Relaxed structures from a DFT study of the aqueous cleavage of the Si-H bond of SiH(SiH3)2-H (a cluster model of silicon) by HF; 3 further explicit waters

They can include metastable forms and fragments. Learned potentials proposed many of the starting structures.

The reactants' complex (1 F, 15 H, 3 O and 3 Si atoms, singlet), relaxed in B3LYP-D4 in a continuum of water:
22
pbc="F F F"
Si -0.261 2.313 -1.364
Si -1.576 0.99 0.06
Si -0.938 1.304 2.297
H -3.006 1.377 -0.099
F -0.353 -2.992 -1.356
O 2.099 -0.614 0.264
O 0.38 -2.498 1.306
O 0.981 -1.119 -2.107
H 1.184 2.089 -1.104
H -0.56 3.75 -1.119
H -0.54 2.016 -2.794
H -1.449 -0.445 -0.302
H -1.673 0.383 3.205
H -1.217 2.704 2.717
H 0.52 1.052 2.452
H 1.666 -1.382 -2.742
H 1.957 0.273 0.629
H 1.491 -1.208 0.768
H -0.009 -2.748 0.443
H -0.37 -2.189 1.837
H 0.208 -2.216 -1.715
H 1.465 -0.841 -1.277

The products' complex (1 F, 15 H, 3 O and 3 Si atoms, singlet), relaxed in B3LYP-D4 in a continuum of water:
22
pbc="F F F"
Si 1.414 -1.059 -0.409
Si -0.444 0.221 -1.057
Si -2.522 -0.87 -1.051
H -0.265 -2.619 -3.085
F -0.159 0.587 -2.663
O 0.686 1.482 2.842
O 2.09 2.804 0.862
O -0.943 -0.19 1.458
H 2.311 -1.314 -1.57
H 0.976 -2.372 0.132
H 2.207 -0.361 0.637
H -0.481 1.571 -0.446
H -2.424 -2.176 -0.348
H -2.987 -1.13 -2.442
H -3.555 -0.044 -0.372
H 1.187 1.988 2.157
H -0.365 0.403 2.004
H 0.21 2.152 3.355
H 2.773 2.192 0.543
H 1.492 2.91 0.105
H -0.346 -3.102 -2.502
H -0.854 -1.072 1.851

An intermediate (1 F, 15 H, 3 O and 3 Si atoms, singlet), relaxed in B3LYP-D4 in a continuum of water:
22
pbc="F F F"
Si 2.49 2.218 -0.24
Si 0.713 0.71 -0.021
Si -0.497 1.59 -1.964
H 0.813 -0.643 -0.639
F 1.55 -0.097 1.537
O 0.206 -2.075 2.405
O -2.837 -0.892 -0.105
O -1.224 -2.786 0.549
H 3.118 2.055 -1.584
H 1.971 3.615 -0.184
H 3.585 2.119 0.767
H -0.422 1.026 0.893
H -0.944 3.021 -1.898
H 0.187 1.479 -3.296
H -1.788 0.838 -2.182
H 0.783 -1.306 2.099
H 0.81 -2.789 2.665
H -0.564 -2.471 1.379
H -2.924 -0.251 0.62
H -2.519 -0.367 -0.862
H -1.844 -2.012 0.282
H -0.665 -2.983 -0.224
